Relaxed structures from a DFT study of CH2CCCHCHCH adsorbed on Al/Ir-terminated IrAl(110)

They can include metastable forms and reference structures, such as a clean host or a free molecule. Learned potentials proposed many of the starting structures, and made any amorphous part.

A slab (Al32C6H5Ir32), relaxed in rev-vdW-DF2 with the first 32 atoms held:
75
Lattice="10.4141 0 0 -3.4714 9.8185 0 0 0 22.5" pbc="T T F"
Ir 0.868 1.227 6
Al 3.471 1.227 6
Ir 6.075 1.227 6
Al 8.678 1.227 6
Al 0 3.682 6
Ir 2.603 3.682 6
Al 5.207 3.682 6
Ir 7.81 3.682 6
Ir -0.868 6.136 6
Al 1.736 6.136 6
Ir 4.339 6.136 6
Al 6.943 6.136 6
Al -1.736 8.591 6
Ir 0.868 8.591 6
Al 3.471 8.591 6
Ir 6.075 8.591 6
Al 0 0 8.126
Ir 2.603 0 8.126
Al 5.207 0 8.126
Ir 7.81 0 8.126
Ir -0.868 2.455 8.126
Al 1.736 2.455 8.126
Ir 4.339 2.455 8.126
Al 6.943 2.455 8.126
Al -1.736 4.909 8.126
Ir 0.868 4.909 8.126
Al 3.471 4.909 8.126
Ir 6.075 4.909 8.126
Ir -2.603 7.364 8.126
Al 0 7.364 8.126
Ir 2.603 7.364 8.126
Al 5.207 7.364 8.126
Ir 0.903 1.207 10.215
Ir 6.074 1.231 10.201
Ir 2.556 3.718 10.241
Ir 7.801 3.668 10.189
Ir -0.864 6.128 10.242
Ir 4.337 6.135 10.201
Ir 0.85 8.633 10.198
Al 3.489 8.605 10.247
Ir 6.121 8.553 10.237
Al 8.681 1.203 10.258
Al 3.482 1.258 10.297
Al -0.016 3.659 10.278
Al 5.189 3.675 10.25
Al 6.929 6.107 10.279
Al 1.743 6.163 10.281
Al -1.725 8.589 10.291
Ir 9.527 2.395 12.267
Ir 4.358 2.499 12.287
Ir 6.03 4.854 12.276
Ir 2.65 7.429 12.26
Ir 4.344 9.806 12.281
Al 8.577 4.774 12.404
Ir 0.853 4.918 12.399
Ir 7.816 7.345 12.38
Al 0.11 7.47 12.374
Ir -0.892 9.794 12.417
Al 5.224 0.052 12.529
Al 1.744 2.453 12.45
Al 3.466 4.934 12.511
Al 5.212 7.348 12.514
Al 6.912 9.812 12.515
Al 6.935 2.416 12.589
C -0.311 5.774 13.896
C -1.412 6.567 13.874
C -1.188 9.666 14.454
C 0.718 5.079 14.595
C -2.316 7.407 14.611
H 2.643 0.69 15.056
H 0.456 4.147 15.102
H 1.517 5.662 15.06
C -1.829 8.688 15.149
H 7.31 6.895 15.174
H -1.995 8.823 16.227

A slab (Al32C6H5Ir32), relaxed in rev-vdW-DF2 with the first 32 atoms held:
75
Lattice="10.4141 0 0 -3.4714 9.8185 0 0 0 22.5" pbc="T T F"
Ir 0.868 1.227 6
Al 3.471 1.227 6
Ir 6.075 1.227 6
Al 8.678 1.227 6
Al 0 3.682 6
Ir 2.603 3.682 6
Al 5.207 3.682 6
Ir 7.81 3.682 6
Ir -0.868 6.136 6
Al 1.736 6.136 6
Ir 4.339 6.136 6
Al 6.943 6.136 6
Al -1.736 8.591 6
Ir 0.868 8.591 6
Al 3.471 8.591 6
Ir 6.075 8.591 6
Al 0 0 8.126
Ir 2.603 0 8.126
Al 5.207 0 8.126
Ir 7.81 0 8.126
Ir -0.868 2.455 8.126
Al 1.736 2.455 8.126
Ir 4.339 2.455 8.126
Al 6.943 2.455 8.126
Al -1.736 4.909 8.126
Ir 0.868 4.909 8.126
Al 3.471 4.909 8.126
Ir 6.075 4.909 8.126
Ir -2.603 7.364 8.126
Al 0 7.364 8.126
Ir 2.603 7.364 8.126
Al 5.207 7.364 8.126
Ir 0.883 1.198 10.226
Ir 6.035 1.267 10.213
Ir 2.645 3.654 10.21
Ir 7.801 3.694 10.201
Ir 4.348 6.13 10.194
Ir -0.905 6.152 10.217
Ir 0.857 8.603 10.182
Al 3.464 8.59 10.242
Ir 6.109 8.582 10.236
Al 3.483 1.237 10.273
Al 8.671 1.23 10.272
Al 0.003 3.679 10.251
Al 5.215 3.695 10.303
Al 1.732 6.131 10.264
Al 6.941 6.139 10.296
Al -1.736 8.584 10.299
Ir 4.272 9.8 12.248
Ir -0.863 2.484 12.264
Ir 0.882 4.876 12.257
Ir 6.08 4.919 12.302
Ir 2.617 7.353 12.266
Ir -0.756 9.772 12.306
Ir -2.518 7.34 12.427
Al 5.194 7.363 12.436
Al 1.701 2.436 12.466
Ir 4.309 2.425 12.458
Al 6.959 2.449 12.47
Al -1.714 4.906 12.535
Al 3.463 4.911 12.484
Al 0.075 7.304 12.467
Al 1.756 9.773 12.515
Al 10.211 0.077 12.635
C -2.61 8.98 14.091
C 2.004 0.017 14.173
C 4.228 2.367 14.462
C 7.622 7.684 14.633
H 4.92 3.068 14.946
H 6.616 7.35 14.901
C 2.433 0.715 15.3
H -1.997 7.249 15.252
C 3.455 1.685 15.406
H 1.916 0.475 16.239
H 3.651 1.988 16.443

A slab (Al32C6H5Ir32), relaxed in rev-vdW-DF2 with the first 32 atoms held:
75
Lattice="10.4141 0 0 -3.4714 9.8185 0 0 0 22.5" pbc="T T F"
Ir 0.868 1.227 6
Al 3.471 1.227 6
Ir 6.075 1.227 6
Al 8.678 1.227 6
Al 0 3.682 6
Ir 2.603 3.682 6
Al 5.207 3.682 6
Ir 7.81 3.682 6
Ir -0.868 6.136 6
Al 1.736 6.136 6
Ir 4.339 6.136 6
Al 6.943 6.136 6
Al -1.736 8.591 6
Ir 0.868 8.591 6
Al 3.471 8.591 6
Ir 6.075 8.591 6
Al 0 0 8.126
Ir 2.603 0 8.126
Al 5.207 0 8.126
Ir 7.81 0 8.126
Ir -0.868 2.455 8.126
Al 1.736 2.455 8.126
Ir 4.339 2.455 8.126
Al 6.943 2.455 8.126
Al -1.736 4.909 8.126
Ir 0.868 4.909 8.126
Al 3.471 4.909 8.126
Ir 6.075 4.909 8.126
Ir -2.603 7.364 8.126
Al 0 7.364 8.126
Ir 2.603 7.364 8.126
Al 5.207 7.364 8.126
Ir 0.877 1.208 10.236
Ir 6.081 1.22 10.198
Ir 2.596 3.719 10.207
Al 5.235 3.69 10.227
Ir 4.337 6.137 10.199
Ir 0.827 8.623 10.237
Al 3.455 8.579 10.244
Ir 6.059 8.578 10.18
Al 3.488 1.243 10.283
Al 8.663 1.198 10.27
Ir 7.868 3.65 10.252
Al 0.014 3.691 10.278
Ir -0.836 6.113 10.255
Al 6.948 6.107 10.264
Al 1.749 6.156 10.292
Al -1.747 8.569 10.253
Ir 7.77 7.366 12.245
Ir -0.802 2.439 12.35
Al 1.921 2.516 12.344
Ir 4.432 2.511 12.252
Ir 6.057 4.874 12.269
Ir 2.627 7.402 12.284
Ir 4.296 9.757 12.271
Ir 0.893 4.816 12.402
Al 0.036 7.339 12.408
Al 6.833 9.714 12.407
Ir -0.869 9.796 12.407
Al 5.215 0.02 12.511
Al 6.994 2.437 12.514
Al 3.483 4.949 12.55
Al 5.195 7.31 12.567
Al 8.542 4.927 12.729
C 1.496 0.892 13.904
C 0.434 1.731 13.874
C -0.468 5.28 14.116
C -0.32 2.805 14.441
C 0.334 4.167 14.494
C 2.545 0.223 14.597
H -0.274 6.219 14.659
H 3.37 0.812 15.004
H 9.307 2.603 15.175
H 1.138 4.286 15.233
H -1.186 9.142 15.163

A slab (Al32C6H5Ir32), relaxed in rev-vdW-DF2 with the first 32 atoms held:
75
Lattice="10.4141 0 0 -3.4714 9.8185 0 0 0 22.5" pbc="T T F"
Ir 0.868 1.227 6
Al 3.471 1.227 6
Ir 6.075 1.227 6
Al 8.678 1.227 6
Al 0 3.682 6
Ir 2.603 3.682 6
Al 5.207 3.682 6
Ir 7.81 3.682 6
Ir -0.868 6.136 6
Al 1.736 6.136 6
Ir 4.339 6.136 6
Al 6.943 6.136 6
Al -1.736 8.591 6
Ir 0.868 8.591 6
Al 3.471 8.591 6
Ir 6.075 8.591 6
Al 0 0 8.126
Ir 2.603 0 8.126
Al 5.207 0 8.126
Ir 7.81 0 8.126
Ir -0.868 2.455 8.126
Al 1.736 2.455 8.126
Ir 4.339 2.455 8.126
Al 6.943 2.455 8.126
Al -1.736 4.909 8.126
Ir 0.868 4.909 8.126
Al 3.471 4.909 8.126
Ir 6.075 4.909 8.126
Ir -2.603 7.364 8.126
Al 0 7.364 8.126
Ir 2.603 7.364 8.126
Al 5.207 7.364 8.126
Ir 0.86 1.233 10.206
Ir 6.12 1.203 10.216
Ir 2.568 3.693 10.21
Ir 7.818 3.677 10.206
Ir -0.846 6.108 10.21
Ir 4.31 6.162 10.198
Ir 0.901 8.573 10.198
Ir 6.037 8.626 10.216
Al 3.475 1.226 10.262
Al 8.69 1.243 10.322
Al -0.008 3.671 10.293
Al 5.208 3.681 10.267
Al 1.72 6.114 10.279
Al 6.94 6.14 10.262
Al -1.737 8.592 10.267
Al 3.484 8.608 10.287
Ir 2.608 0.011 12.273
Ir 4.348 2.439 12.261
Ir -0.845 2.488 12.32
Ir 6.083 4.918 12.273
Ir 2.57 7.317 12.334
Ir 7.793 7.367 12.261
Ir 0.933 4.999 12.44
Al 0.014 0.007 12.485
Al 5.168 0.004 12.484
Al 1.749 2.478 12.534
Al 6.945 2.47 12.485
Al -1.719 4.929 12.531
Al 3.535 4.857 12.455
Al 5.223 7.328 12.482
Al -0.071 7.406 12.454
Ir 4.296 9.757 12.469
C 2.268 6.908 14.271
C 1.407 5.718 14.371
C 4.195 9.612 14.466
H 8.231 0.595 14.961
C 2.785 7.614 15.358
C 3.603 8.766 15.413
H 0.327 4.29 15.544
C 0.969 5.171 15.531
H 2.518 7.224 16.349
H 3.823 9.065 16.446
H 1.244 5.597 16.502

A slab (Al32C6H5Ir32), relaxed in rev-vdW-DF2 with the first 32 atoms held:
75
Lattice="10.4141 0 0 -3.4714 9.8185 0 0 0 22.5" pbc="T T F"
Ir 0.868 1.227 6
Al 3.471 1.227 6
Ir 6.075 1.227 6
Al 8.678 1.227 6
Al 0 3.682 6
Ir 2.603 3.682 6
Al 5.207 3.682 6
Ir 7.81 3.682 6
Ir -0.868 6.136 6
Al 1.736 6.136 6
Ir 4.339 6.136 6
Al 6.943 6.136 6
Al -1.736 8.591 6
Ir 0.868 8.591 6
Al 3.471 8.591 6
Ir 6.075 8.591 6
Al 0 0 8.126
Ir 2.603 0 8.126
Al 5.207 0 8.126
Ir 7.81 0 8.126
Ir -0.868 2.455 8.126
Al 1.736 2.455 8.126
Ir 4.339 2.455 8.126
Al 6.943 2.455 8.126
Al -1.736 4.909 8.126
Ir 0.868 4.909 8.126
Al 3.471 4.909 8.126
Ir 6.075 4.909 8.126
Ir -2.603 7.364 8.126
Al 0 7.364 8.126
Ir 2.603 7.364 8.126
Al 5.207 7.364 8.126
Ir 0.915 1.204 10.214
Ir 6.064 1.234 10.203
Ir 2.613 3.678 10.208
Ir 7.795 3.695 10.219
Ir 4.355 6.105 10.215
Ir -0.899 6.155 10.203
Ir 0.833 8.625 10.214
Ir 6.102 8.577 10.188
Al 3.483 1.243 10.318
Al 8.681 1.218 10.252
Al 0.004 3.682 10.268
Al 5.208 3.683 10.302
Al 1.731 6.139 10.262
Al 6.921 6.111 10.273
Al -1.719 8.613 10.271
Al 3.471 8.588 10.265
Ir 7.803 0.006 12.268
Ir 9.55 2.416 12.251
Ir 4.35 2.487 12.319
Ir 0.865 4.923 12.27
Ir 2.578 7.374 12.264
Ir 7.761 7.363 12.289
Ir 6.115 5.03 12.425
Al 5.203 0.001 12.496
Al 1.728 2.474 12.469
Al 6.936 2.463 12.451
Al 0.008 7.331 12.478
Al 5.133 7.411 12.484
Ir -0.912 9.759 12.462
Al 6.893 9.813 12.497
Al -1.661 4.809 12.584
Al 3.486 4.938 12.55
C 7.252 5.432 14.197
C 7.709 6.823 14.212
C -1.14 9.693 14.465
H 2.78 0.748 14.956
H 7.642 3.448 14.984
C 7.877 4.514 15.009
C -2.331 7.555 15.328
C -1.688 8.817 15.405
H 8.584 4.839 15.781
H 7.851 7.099 16.301
H -1.556 9.159 16.441
